Relaxed structures: Im-3m Nb(100) on I-42m Ag2ZnSnS4(001)

5 cells of Nb(100) on 2 of Ag2ZnSnS4(001), with [012] along [110]; the film is strained by +4.7% and +4.7% in the plane and −4.5% along its normal. The learned potential PET-MAD placed the film on the substrate, for up to three pairs of terminations. DFT then relaxed up to 6 Å on each side of the interface, with the rest of the substrate held and the rest of the film rigid, and the same atoms of each slab alone.

The interface (Ag16Nb35S32Sn8Zn8), relaxed in r2SCAN+rVV10:
99
Lattice="5.4507 5.4507 0 -5.4507 5.4507 0 0 0 46.08" pbc="T T F"
Ag -2.735 5.455 6.519
Ag 2.716 5.455 6.519
S 1.13 1.625 6.93
S -1.142 3.839 6.926
S 1.13 7.076 6.93
S -1.142 9.29 6.926
Zn -2.727 2.728 8.317
Zn 2.724 2.728 8.317
Sn -0.003 0.004 8.376
Sn -0.003 5.455 8.376
S -4.029 4.066 9.765
S 1.421 4.066 9.765
S -1.426 6.847 9.765
S 4.025 6.847 9.765
Ag 0 2.725 11.406
Ag -2.725 5.451 11.406
Ag 2.725 5.451 11.406
Ag 0 8.176 11.406
S 1.328 1.328 13.046
S -1.328 4.122 13.046
S 4.122 4.122 13.046
S 1.328 6.779 13.046
Zn 0 0 14.444
Sn -2.725 2.725 14.444
Sn 2.725 2.725 14.444
Zn 0 5.451 14.444
S -1.328 1.328 15.843
S -4.122 4.122 15.843
S 1.328 4.122 15.843
S -1.328 6.779 15.843
Ag 0 2.725 17.482
Ag -2.725 5.451 17.482
Ag 2.725 5.451 17.482
Ag 0 8.176 17.482
S 1.397 1.397 19.122
S -1.397 4.054 19.122
S 4.054 4.054 19.122
S 1.397 6.848 19.122
Sn 0 0 20.52
Zn -2.725 2.725 20.52
Zn 2.725 2.725 20.52
Sn 0 5.451 20.52
S -1.397 1.397 21.919
S -4.054 4.054 21.919
S 1.397 4.054 21.919
S -1.397 6.848 21.919
Ag 0 2.725 23.558
Ag -2.725 5.451 23.558
Ag 2.725 5.451 23.558
Ag 0 8.176 23.558
S -4.498 6.394 25.04
S 1.345 6.846 25.17
S 3.585 3.704 25.3
S -1.138 4.207 25.258
Zn 0.073 9.993 26.074
Sn -2.128 2.218 26.538
Zn -0.326 5.954 26.578
Sn 1.998 2.377 26.785
S -3.718 3.975 27.544
Ag -2.004 6.48 28.626
Ag 0.638 7.441 28.674
S 2.066 4.418 29.295
S 5.297 5.475 29.327
S -1.25 3.271 29.405
Nb 0.992 2.155 30.021
Nb -3.5 4.289 30.053
Nb 3.168 6.551 30.143
Nb -0.093 5.284 30.271
Nb -1.34 8.839 30.314
Nb -2.422 6.524 31.681
Nb 0.874 7.604 31.718
Nb -1.332 3.232 31.903
Nb 1.966 4.341 31.859
Nb 5.243 5.46 31.854
Nb 0.869 2.129 33.357
Nb -3.548 4.335 33.366
Nb -0.265 5.464 33.369
Nb 2.989 6.542 33.399
Nb -1.349 8.662 33.358
Nb -1.371 3.246 34.912
Nb 1.899 4.337 34.912
Nb 5.169 5.427 34.912
Nb -2.462 6.517 34.912
Nb 0.809 7.607 34.912
Nb 0.81 2.158 36.494
Nb -3.551 4.338 36.494
Nb -0.28 5.428 36.494
Nb 2.99 6.518 36.494
Nb -1.371 8.698 36.494
Nb -1.375 3.245 38.118
Nb 1.896 4.335 38.118
Nb 5.166 5.425 38.118
Nb -2.465 6.515 38.118
Nb 0.806 7.605 38.118
Nb 0.799 2.153 39.467
Nb -3.561 4.333 39.467
Nb -0.291 5.423 39.467
Nb 2.98 6.513 39.467
Nb -1.381 8.694 39.467

The strained slab of Im-3m Nb(100) alone (Nb35), relaxed in r2SCAN+rVV10:
35
Lattice="5.4507 5.4507 0 -5.4507 5.4507 0 0 0 22.4" pbc="T T F"
Nb 0.834 1.973 6.702
Nb -3.526 4.153 6.702
Nb -0.256 5.243 6.702
Nb 3.015 6.333 6.702
Nb -1.346 8.514 6.702
Nb -1.346 3.064 8.031
Nb 1.925 4.154 8.031
Nb 5.195 5.245 8.031
Nb -2.436 6.335 8.031
Nb 0.834 7.425 8.031
Nb 0.835 1.975 9.645
Nb -3.525 4.156 9.645
Nb -0.255 5.246 9.645
Nb 3.015 6.336 9.645
Nb -1.345 8.516 9.645
Nb -1.344 3.066 11.196
Nb 1.926 4.156 11.196
Nb 5.196 5.246 11.196
Nb -2.435 6.336 11.196
Nb 0.836 7.426 11.196
Nb 0.837 1.977 12.779
Nb -3.524 4.157 12.779
Nb -0.253 5.247 12.779
Nb 3.017 6.337 12.779
Nb -1.344 8.518 12.779
Nb -1.348 3.064 14.402
Nb 1.923 4.154 14.402
Nb 5.193 5.244 14.402
Nb -2.438 6.334 14.402
Nb 0.833 7.424 14.402
Nb 0.826 1.972 15.751
Nb -3.534 4.152 15.751
Nb -0.264 5.242 15.751
Nb 3.006 6.333 15.751
Nb -1.354 8.513 15.751
